Relaxed structures: amorphous Nb0.5Zr0.5O1.64N0.41 on 4H-SiC

The learned potential PET-MAD made the insulator by melting and quenching. DFT then relaxed each cell, the stacks only partly.

A periodic stack with two interfaces, and hydrogen caps where the channel is cut (C120H24N16Nb16O60Si120Zr16), relaxed in r2SCAN:
372
Lattice="9.2284 5.328 0 -9.2284 5.328 0 0 0 43.8649" pbc="T T T"
Si -1.534 2.645 0.024
Si -9.21 5.333 0.005
Si -6.111 5.336 0.006
Si 0.01 5.344 0.037
C 4.62 4.447 0.53
C 0.02 1.782 0.61
C 3.079 1.789 0.601
C -7.657 4.449 0.592
C -4.575 4.428 0.579
C -1.526 4.442 0.609
C 1.534 4.448 0.641
C -3.048 7.121 0.597
C 0.031 7.123 0.61
C 3.095 7.102 0.613
C -1.524 9.768 0.612
C 6.174 7.09 0.66
Si 0.004 1.776 2.506
Si 3.074 1.779 2.503
Si -7.683 4.439 2.501
Si -4.604 4.433 2.497
Si -1.54 4.439 2.513
Si 1.537 4.441 2.52
Si 4.616 4.442 2.481
Si 7.69 4.439 2.503
Si -3.07 7.108 2.503
Si 0.008 7.11 2.507
Si 3.079 7.102 2.503
Si 6.154 7.099 2.52
C -1.538 0.888 3.142
C 1.538 0.888 3.142
C -6.152 3.552 3.142
C -3.076 3.552 3.142
C 0 3.552 3.142
C 3.076 3.552 3.142
C 6.152 3.552 3.142
C -4.614 6.216 3.142
C -1.538 6.216 3.142
C 1.538 6.216 3.142
C 4.614 6.216 3.142
C 0 8.88 3.142
Si -1.538 0.888 5.036
Si 1.538 0.888 5.036
Si -6.152 3.552 5.036
Si -3.076 3.552 5.036
Si 0 3.552 5.036
Si 3.076 3.552 5.036
Si 6.152 3.552 5.036
Si -4.614 6.216 5.036
Si -1.538 6.216 5.036
Si 1.538 6.216 5.036
Si 4.614 6.216 5.036
Si 0 8.88 5.036
C -3.076 1.776 5.666
C 0 1.776 5.666
C 3.076 1.776 5.666
C -7.69 4.44 5.666
C -4.614 4.44 5.666
C -1.538 4.44 5.666
C 1.538 4.44 5.666
C 4.614 4.44 5.666
C 7.69 4.44 5.666
C -3.076 7.104 5.666
C 0 7.104 5.666
C 3.076 7.104 5.666
Si -3.076 1.776 7.554
Si 0 1.776 7.554
Si 3.076 1.776 7.554
Si -7.69 4.44 7.554
Si -4.614 4.44 7.554
Si -1.538 4.44 7.554
Si 1.538 4.44 7.554
Si 4.614 4.44 7.554
Si 7.69 4.44 7.554
Si -3.076 7.104 7.554
Si 0 7.104 7.554
Si 3.076 7.104 7.554
C 0 0 8.178
C -4.614 2.664 8.178
C -1.538 2.664 8.178
C 1.538 2.664 8.178
C 4.614 2.664 8.178
C -6.152 5.328 8.178
C -3.076 5.328 8.178
C 0 5.328 8.178
C 3.076 5.328 8.178
C 6.152 5.328 8.178
C -1.538 7.992 8.178
C 1.538 7.992 8.178
Si 0 0 10.071
Si -4.614 2.664 10.071
Si -1.538 2.664 10.071
Si 1.538 2.664 10.071
Si 4.614 2.664 10.071
Si -6.152 5.328 10.071
Si -3.076 5.328 10.071
Si 0 5.328 10.071
Si 3.076 5.328 10.071
Si 6.152 5.328 10.071
Si -1.538 7.992 10.071
Si 1.538 7.992 10.071
C -3.076 1.776 10.702
C 0 1.776 10.702
C 3.076 1.776 10.702
C -7.69 4.44 10.702
C -4.614 4.44 10.702
C -1.538 4.44 10.702
C 1.538 4.44 10.702
C 4.614 4.44 10.702
C 7.69 4.44 10.702
C -3.076 7.104 10.702
C 0 7.104 10.702
C 3.076 7.104 10.702
H -3.076 1.776 11.772
H 0 1.776 11.772
H 3.076 1.776 11.772
H -7.69 4.44 11.772
H -4.614 4.44 11.772
H -1.538 4.44 11.772
H 1.538 4.44 11.772
H 4.614 4.44 11.772
H 7.69 4.44 11.772
H -3.076 7.104 11.772
H 0 7.104 11.772
H 3.076 7.104 11.772
H -3.076 1.776 15.632
H 0 1.776 15.632
H 3.076 1.776 15.632
H -7.69 4.44 15.632
H -4.614 4.44 15.632
H -1.538 4.44 15.632
H 1.538 4.44 15.632
H 4.614 4.44 15.632
H 7.69 4.44 15.632
H -3.076 7.104 15.632
H 0 7.104 15.632
H 3.076 7.104 15.632
C -3.076 1.776 16.702
C 0 1.776 16.702
C 3.076 1.776 16.702
C -7.69 4.44 16.702
C -4.614 4.44 16.702
C -1.538 4.44 16.702
C 1.538 4.44 16.702
C 4.614 4.44 16.702
C 7.69 4.44 16.702
C -3.076 7.104 16.702
C 0 7.104 16.702
C 3.076 7.104 16.702
Si 0 0 17.333
Si -4.614 2.664 17.333
Si -1.538 2.664 17.333
Si 1.538 2.664 17.333
Si 4.614 2.664 17.333
Si -6.152 5.328 17.333
Si -3.076 5.328 17.333
Si 0 5.328 17.333
Si 3.076 5.328 17.333
Si 6.152 5.328 17.333
Si -1.538 7.992 17.333
Si 1.538 7.992 17.333
C 0 0 19.227
C -4.614 2.664 19.227
C -1.538 2.664 19.227
C 1.538 2.664 19.227
C 4.614 2.664 19.227
C -6.152 5.328 19.227
C -3.076 5.328 19.227
C 0 5.328 19.227
C 3.076 5.328 19.227
C 6.152 5.328 19.227
C -1.538 7.992 19.227
C 1.538 7.992 19.227
Si -3.076 1.776 19.85
Si 0 1.776 19.85
Si 3.076 1.776 19.85
Si -7.69 4.44 19.85
Si -4.614 4.44 19.85
Si -1.538 4.44 19.85
Si 1.538 4.44 19.85
Si 4.614 4.44 19.85
Si 7.69 4.44 19.85
Si -3.076 7.104 19.85
Si 0 7.104 19.85
Si 3.076 7.104 19.85
C -3.076 1.776 21.738
C 0 1.776 21.738
C 3.076 1.776 21.738
C -7.69 4.44 21.738
C -4.614 4.44 21.738
C -1.538 4.44 21.738
C 1.538 4.44 21.738
C 4.614 4.44 21.738
C 7.69 4.44 21.738
C -3.076 7.104 21.738
C 0 7.104 21.738
C 3.076 7.104 21.738
Si -1.538 0.888 22.369
Si 1.538 0.888 22.369
Si -6.152 3.552 22.369
Si -3.076 3.552 22.369
Si 0 3.552 22.369
Si 3.076 3.552 22.369
Si 6.152 3.552 22.369
Si -4.614 6.216 22.369
Si -1.538 6.216 22.369
Si 1.538 6.216 22.369
Si 4.614 6.216 22.369
Si 0 8.88 22.369
C -1.538 0.888 24.262
C 1.538 0.888 24.262
C -6.152 3.552 24.262
C -3.076 3.552 24.262
C 0 3.552 24.262
C 3.076 3.552 24.262
C 6.152 3.552 24.262
C -4.614 6.216 24.262
C -1.538 6.216 24.262
C 1.538 6.216 24.262
C 4.614 6.216 24.262
C 0 8.88 24.262
Si -3.085 1.782 24.925
Si 0 1.769 24.92
Si -4.618 4.436 24.909
Si -1.539 4.43 24.905
Si 1.535 4.437 24.893
Si 4.616 4.441 24.889
Si 7.681 4.447 24.892
Si -6.155 7.101 24.899
Si -3.076 7.097 24.861
Si 0.004 7.094 24.895
Si 3.068 7.109 24.909
Si 1.531 9.77 24.918
C -3.079 7.077 26.718
C -0.007 1.757 26.844
C -4.635 4.437 26.815
C -1.55 4.407 26.814
C 1.524 4.426 26.77
C 4.603 4.442 26.776
C 7.644 4.455 26.779
C -6.16 7.096 26.797
C -0.01 7.078 26.788
C 3.038 7.112 26.808
C 1.507 9.771 26.834
C 6.112 7.123 26.858
Si -4.597 7.981 27.35
Si -1.558 7.988 27.322
Si 1.548 2.663 27.432
Si -3.083 5.309 27.378
Si -0.005 5.293 27.438
Si 3.048 5.319 27.383
Si 6.105 5.34 27.441
Si 1.491 7.989 27.441
Si -1.549 2.634 27.47
Si -6.168 5.328 27.455
Si 9.173 5.297 27.486
Si 4.539 8.013 27.509
O 3.102 5.309 29
O -3.035 5.391 29.05
N -1.536 7.987 29.026
O 1.598 2.715 29.084
O 0.007 5.115 29.066
O -6.148 5.308 29.094
O 6.033 5.495 29.127
N -4.428 7.895 29.056
O 1.339 8.094 29.104
O -1.441 2.517 29.15
N 8.879 5.169 29.227
O 4.334 8.041 29.154
Nb -2.974 7.065 29.95
Nb -0.112 8.688 30.334
Zr -0.039 3.589 30.364
Zr 4.282 6.113 30.42
Nb 7.589 5.992 30.451
Zr 3.271 2.696 30.593
Zr -6.037 4.095 30.71
O -1.007 7.321 31.38
O 1.328 9.298 31.429
O -0.396 1.658 31.515
O 6.009 6.829 31.507
O -4.001 7.242 31.545
N 3.811 4.482 31.579
O 7.746 4.519 31.601
O 3.514 7.542 31.644
N 1.505 3.197 31.652
N -6.422 6.26 31.83
O -1.047 4.649 31.862
O -4.448 4.426 32.118
Nb 1.201 1.464 32.785
Zr -4.115 2.69 33.021
Nb -0.883 6.102 33.014
O 1.229 6.137 33.034
Zr 2.423 4.422 33.065
Zr -4.781 6.283 33.286
O -2.638 6.59 33.697
N -0.158 0.354 33.971
O 3.802 2.829 34.024
O -0.369 8.023 34.036
Nb -1.454 9.636 34.037
O -2.393 2.683 34.056
O 1.035 2.942 34.064
O 5.84 4.702 34.131
N -6.87 5.601 34.469
O 3.364 8.029 34.45
N -0.596 5.267 34.775
N -4.216 4.964 34.944
Zr 1.615 6.978 34.891
N 3.058 5.299 34.978
Zr -0.799 3.199 35.097
Nb 4.48 4.12 35.33
Nb -5.877 4.433 35.545
Zr -2.423 5.926 35.78
N 7.798 4.729 35.925
Nb -8.705 5.384 35.943
O -3.551 7.795 36.123
O 1.281 8.752 36.102
N 0.447 1.912 36.557
O -1.903 4.022 36.624
O 4.978 5.207 37.041
O 1.687 6.537 37.015
O 3.346 3.096 37.143
O -1.107 7.043 37.143
N -6.754 5.549 37.284
O -5.202 3.115 37.406
O -2.503 1.674 37.564
O -3.554 5.608 37.631
Nb 1.92 2.093 37.787
Nb 7.068 5.205 37.786
Nb 0.306 7.876 37.879
Zr 3.524 6.363 37.958
N -0.169 9.749 38.007
Zr -3.222 3.558 38.113
Zr -3.989 7.522 38.078
O 6.303 3.736 38.73
Nb -6.436 4.455 38.916
O 2.184 7.955 39.166
O 1.191 2.861 39.321
O -5.549 6.976 39.487
O 2.573 5.432 39.622
O 4.751 6.88 39.617
O -0.384 5.19 39.84
O 7.526 5.802 39.816
O -0.401 7.77 39.836
O -2.384 3.243 39.865
O -4.833 4.484 39.852
O -7.731 5.084 40.032
O -2.991 6.667 39.971
Zr -0.423 9.787 40.555
Zr 1.281 4.253 40.756
Nb -1.325 6.355 40.883
Nb -2.902 1.817 41.011
Zr 3.099 7.051 41.03
Nb -4.67 6.277 41.051
N 4.748 7.729 42.109
O 1.507 2.874 42.204
O -5.884 5.418 42.225
O -0.049 5.388 42.237
O 2.823 5.36 42.187
O 6.316 5.448 42.172
O -2.975 5.512 42.161
O -4.602 7.793 42.184
O -1.36 7.978 42.165
O 1.702 7.993 42.175
O -1.644 2.584 42.255
O -0.005 10.617 42.253
Si 1.535 2.692 43.824
Si -3.039 5.344 43.843
Si 3.043 5.329 43.846
Si 6.193 5.345 43.8
Si 4.661 7.947 43.828
Si -4.602 7.985 43.849
Si -1.492 8.012 43.833
Si 1.58 8.004 43.82

A periodic stack with two interfaces, and hydrogen caps where the channel is cut (C120H24N16Nb16O60Si120Zr16), relaxed in r2SCAN:
372
Lattice="9.2284 5.328 0 -9.2284 5.328 0 0 0 43.8319" pbc="T T T"
Si 0.006 5.341 -0.001
Si 3.054 5.302 0.045
Si 9.214 5.333 0.005
Si 6.125 5.352 0.012
Si -1.534 8.003 0
Si 1.539 2.674 0.055
Si -4.609 7.978 0.056
C -3.079 1.796 0.608
C -0.014 1.78 0.612
C 4.61 4.44 0.639
C -7.69 4.452 0.601
C -4.625 4.458 0.593
C -1.541 4.465 0.616
C 7.671 4.459 0.605
C -3.058 7.108 0.632
C 0.01 7.125 0.621
C 3.084 7.108 0.598
C 3.072 1.782 0.659
C 1.526 4.44 0.663
Si -3.076 1.781 2.504
Si -0.006 1.775 2.508
Si -7.688 4.442 2.504
Si -4.617 4.443 2.498
Si -1.539 4.445 2.504
Si 1.536 4.439 2.531
Si 4.613 4.439 2.524
Si 7.686 4.444 2.508
Si -6.153 7.1 2.527
Si -3.069 7.1 2.516
Si 0.002 7.106 2.509
Si 3.079 7.105 2.506
C -1.538 0.888 3.142
C 1.538 0.888 3.142
C -6.152 3.552 3.142
C -3.076 3.552 3.142
C 0 3.552 3.142
C 3.076 3.552 3.142
C 6.152 3.552 3.142
C -4.614 6.216 3.142
C -1.538 6.216 3.142
C 1.538 6.216 3.142
C 4.614 6.216 3.142
C 0 8.88 3.142
Si -1.538 0.888 5.036
Si 1.538 0.888 5.036
Si -6.152 3.552 5.036
Si -3.076 3.552 5.036
Si 0 3.552 5.036
Si 3.076 3.552 5.036
Si 6.152 3.552 5.036
Si -4.614 6.216 5.036
Si -1.538 6.216 5.036
Si 1.538 6.216 5.036
Si 4.614 6.216 5.036
Si 0 8.88 5.036
C -3.076 1.776 5.666
C 0 1.776 5.666
C 3.076 1.776 5.666
C -7.69 4.44 5.666
C -4.614 4.44 5.666
C -1.538 4.44 5.666
C 1.538 4.44 5.666
C 4.614 4.44 5.666
C 7.69 4.44 5.666
C -3.076 7.104 5.666
C 0 7.104 5.666
C 3.076 7.104 5.666
Si -3.076 1.776 7.554
Si 0 1.776 7.554
Si 3.076 1.776 7.554
Si -7.69 4.44 7.554
Si -4.614 4.44 7.554
Si -1.538 4.44 7.554
Si 1.538 4.44 7.554
Si 4.614 4.44 7.554
Si 7.69 4.44 7.554
Si -3.076 7.104 7.554
Si 0 7.104 7.554
Si 3.076 7.104 7.554
C 0 0 8.178
C -4.614 2.664 8.178
C -1.538 2.664 8.178
C 1.538 2.664 8.178
C 4.614 2.664 8.178
C -6.152 5.328 8.178
C -3.076 5.328 8.178
C 0 5.328 8.178
C 3.076 5.328 8.178
C 6.152 5.328 8.178
C -1.538 7.992 8.178
C 1.538 7.992 8.178
Si 0 0 10.071
Si -4.614 2.664 10.071
Si -1.538 2.664 10.071
Si 1.538 2.664 10.071
Si 4.614 2.664 10.071
Si -6.152 5.328 10.071
Si -3.076 5.328 10.071
Si 0 5.328 10.071
Si 3.076 5.328 10.071
Si 6.152 5.328 10.071
Si -1.538 7.992 10.071
Si 1.538 7.992 10.071
C -3.076 1.776 10.702
C 0 1.776 10.702
C 3.076 1.776 10.702
C -7.69 4.44 10.702
C -4.614 4.44 10.702
C -1.538 4.44 10.702
C 1.538 4.44 10.702
C 4.614 4.44 10.702
C 7.69 4.44 10.702
C -3.076 7.104 10.702
C 0 7.104 10.702
C 3.076 7.104 10.702
H -3.076 1.776 11.772
H 0 1.776 11.772
H 3.076 1.776 11.772
H -7.69 4.44 11.772
H -4.614 4.44 11.772
H -1.538 4.44 11.772
H 1.538 4.44 11.772
H 4.614 4.44 11.772
H 7.69 4.44 11.772
H -3.076 7.104 11.772
H 0 7.104 11.772
H 3.076 7.104 11.772
H -3.076 1.776 15.632
H 0 1.776 15.632
H 3.076 1.776 15.632
H -7.69 4.44 15.632
H -4.614 4.44 15.632
H -1.538 4.44 15.632
H 1.538 4.44 15.632
H 4.614 4.44 15.632
H 7.69 4.44 15.632
H -3.076 7.104 15.632
H 0 7.104 15.632
H 3.076 7.104 15.632
C -3.076 1.776 16.702
C 0 1.776 16.702
C 3.076 1.776 16.702
C -7.69 4.44 16.702
C -4.614 4.44 16.702
C -1.538 4.44 16.702
C 1.538 4.44 16.702
C 4.614 4.44 16.702
C 7.69 4.44 16.702
C -3.076 7.104 16.702
C 0 7.104 16.702
C 3.076 7.104 16.702
Si 0 0 17.333
Si -4.614 2.664 17.333
Si -1.538 2.664 17.333
Si 1.538 2.664 17.333
Si 4.614 2.664 17.333
Si -6.152 5.328 17.333
Si -3.076 5.328 17.333
Si 0 5.328 17.333
Si 3.076 5.328 17.333
Si 6.152 5.328 17.333
Si -1.538 7.992 17.333
Si 1.538 7.992 17.333
C 0 0 19.227
C -4.614 2.664 19.227
C -1.538 2.664 19.227
C 1.538 2.664 19.227
C 4.614 2.664 19.227
C -6.152 5.328 19.227
C -3.076 5.328 19.227
C 0 5.328 19.227
C 3.076 5.328 19.227
C 6.152 5.328 19.227
C -1.538 7.992 19.227
C 1.538 7.992 19.227
Si -3.076 1.776 19.85
Si 0 1.776 19.85
Si 3.076 1.776 19.85
Si -7.69 4.44 19.85
Si -4.614 4.44 19.85
Si -1.538 4.44 19.85
Si 1.538 4.44 19.85
Si 4.614 4.44 19.85
Si 7.69 4.44 19.85
Si -3.076 7.104 19.85
Si 0 7.104 19.85
Si 3.076 7.104 19.85
C -3.076 1.776 21.738
C 0 1.776 21.738
C 3.076 1.776 21.738
C -7.69 4.44 21.738
C -4.614 4.44 21.738
C -1.538 4.44 21.738
C 1.538 4.44 21.738
C 4.614 4.44 21.738
C 7.69 4.44 21.738
C -3.076 7.104 21.738
C 0 7.104 21.738
C 3.076 7.104 21.738
Si -1.538 0.888 22.369
Si 1.538 0.888 22.369
Si -6.152 3.552 22.369
Si -3.076 3.552 22.369
Si 0 3.552 22.369
Si 3.076 3.552 22.369
Si 6.152 3.552 22.369
Si -4.614 6.216 22.369
Si -1.538 6.216 22.369
Si 1.538 6.216 22.369
Si 4.614 6.216 22.369
Si 0 8.88 22.369
C -1.538 0.888 24.262
C 1.538 0.888 24.262
C -6.152 3.552 24.262
C -3.076 3.552 24.262
C 0 3.552 24.262
C 3.076 3.552 24.262
C 6.152 3.552 24.262
C -4.614 6.216 24.262
C -1.538 6.216 24.262
C 1.538 6.216 24.262
C 4.614 6.216 24.262
C 0 8.88 24.262
Si 0.002 1.778 24.896
Si 3.075 1.775 24.887
Si -7.689 4.438 24.896
Si -4.613 4.431 24.881
Si -1.531 4.435 24.876
Si 1.536 4.437 24.888
Si 4.613 4.43 24.904
Si 7.69 4.44 24.915
Si -3.067 7.104 24.881
Si -0.008 7.101 24.896
Si 3.07 7.104 24.887
Si 6.154 7.097 24.9
C -1.516 4.417 26.746
C 0.002 1.776 26.773
C -4.6 4.411 26.773
C 1.535 4.432 26.773
C 4.606 4.404 26.826
C -6.152 7.09 26.766
C -3.052 7.096 26.759
C -0.02 7.092 26.787
C 3.058 7.096 26.771
C 6.15 7.082 26.805
C -1.537 9.764 26.837
C 1.542 9.756 26.785
Si -3.04 5.308 27.329
Si 0.015 0.017 27.421
Si -1.53 2.647 27.403
Si 1.54 2.66 27.441
Si -6.134 5.311 27.373
Si 0.006 5.316 27.395
Si 3.048 5.321 27.373
Si -4.604 7.917 27.387
Si 1.51 7.978 27.411
Si 4.598 7.961 27.388
Si 6.144 5.311 27.452
Si -1.533 7.983 27.456
O 0.113 0.103 29.039
O -1.545 2.733 29.042
N -2.971 5.312 29.046
O 3.003 5.389 29.038
O -4.447 7.681 29.049
O 4.536 7.774 29.042
O 1.354 7.934 29.024
N 1.602 2.661 29.147
O 0.003 5.275 29.054
N -6.014 5.381 29.103
O -1.566 8.038 29.141
N 5.958 5.276 29.218
Nb 4.574 6.178 30.126
Zr -1.391 4.296 30.22
Nb -4.416 5.669 30.167
Zr -7.622 6.07 30.225
Zr -3.308 8.74 30.412
Zr 1.946 4.087 30.548
Zr 0.149 7.868 30.595
O 4.171 4.37 31.043
O 1.12 9.549 31.197
O 1.591 6.28 31.341
O -3.154 4.41 31.442
O 0.127 4.1 31.543
O -1.084 6.293 31.646
O -1.614 9.03 31.583
N 2.118 2.271 31.707
O -5.884 5.216 31.744
N -3.999 7.024 31.665
O 5.12 6.788 31.811
Zr -2.663 5.714 32.848
Nb -5.789 6.982 32.766
O 0.464 7.91 32.933
Nb 0.615 5.873 32.974
Zr 2.057 9.421 33.05
O 1.879 4.605 33.51
Nb -1.26 9.382 33.456
O 0.253 10.502 33.599
O -5.434 3.15 33.702
O 6.674 5.282 33.796
Zr 5.217 6.9 33.82
O -2.363 7.685 33.88
O -0.985 4.985 33.998
O -6.548 5.786 34.109
O 3.941 2.953 34.277
O -2.769 2.976 34.537
N -3.959 5.719 34.558
O -0.238 2.117 34.91
O 1.035 6.468 34.914
O 4.103 5.771 34.982
Nb -3.787 7.52 35.083
Nb -1.15 3.636 35.377
O -0.662 8.996 35.372
Nb -5.209 4.295 35.48
Zr 2.388 4.951 35.468
O 2.088 9.236 35.476
Zr 0.27 0.291 35.766
O -4.651 2.794 36.484
Zr 0.62 7.834 36.519
N 0.572 3.992 36.609
O -2.244 4.464 36.797
O -3.233 8.053 36.779
O -1.368 0.922 36.944
O -5.269 5.461 36.928
O 1.51 1.374 36.989
O 2.34 6.488 37.107
N 3.248 3.71 37.273
O -0.731 6.814 37.54
O 0.656 9.633 37.512
Nb 1.488 3.147 37.989
Nb 3.914 6.965 37.974
N 5.37 5.506 38.111
Nb 4.919 3.657 38.153
Nb -2.161 5.797 38.203
Zr -6.859 5.257 38.251
O 3.162 8.679 38.568
Nb 7.452 6.254 38.744
O -3.46 7.037 39.073
O -0.088 1.758 39.283
O -2.948 2.216 39.538
O 1.345 4.294 39.552
O 7.684 4.628 39.64
N -1.651 4.819 39.631
N -6.487 6.864 39.571
N 3.458 6.667 39.94
O 0.524 7.269 39.928
O 4.496 3.679 40.048
O -7.753 4.589 40.136
O -4.583 4.63 40.159
Zr -4.71 6.65 40.728
Zr 3.148 8.704 40.736
Nb 1.333 5.746 40.817
Zr -0.262 8.846 40.827
Zr 1.167 1.288 40.908
Nb -2.689 3.753 40.9
Nb 4.48 5.354 40.985
O -4.602 2.735 42.131
N -1.623 2.883 42.086
N 3.03 5.256 42.131
N 0.192 5.378 42.134
O -6.2 5.451 42.126
O -3.146 5.347 42.153
O 5.961 5.417 42.186
O 1.62 8.034 42.151
O -1.439 8.075 42.199
O 0.015 10.609 42.169
O 1.537 2.63 42.259
O -4.591 7.883 42.278
Si -4.605 2.684 43.802
Si -1.54 2.697 43.792
Si -3.075 5.347 43.81
Si -6.161 5.367 43.797
Si 1.549 8 43.825
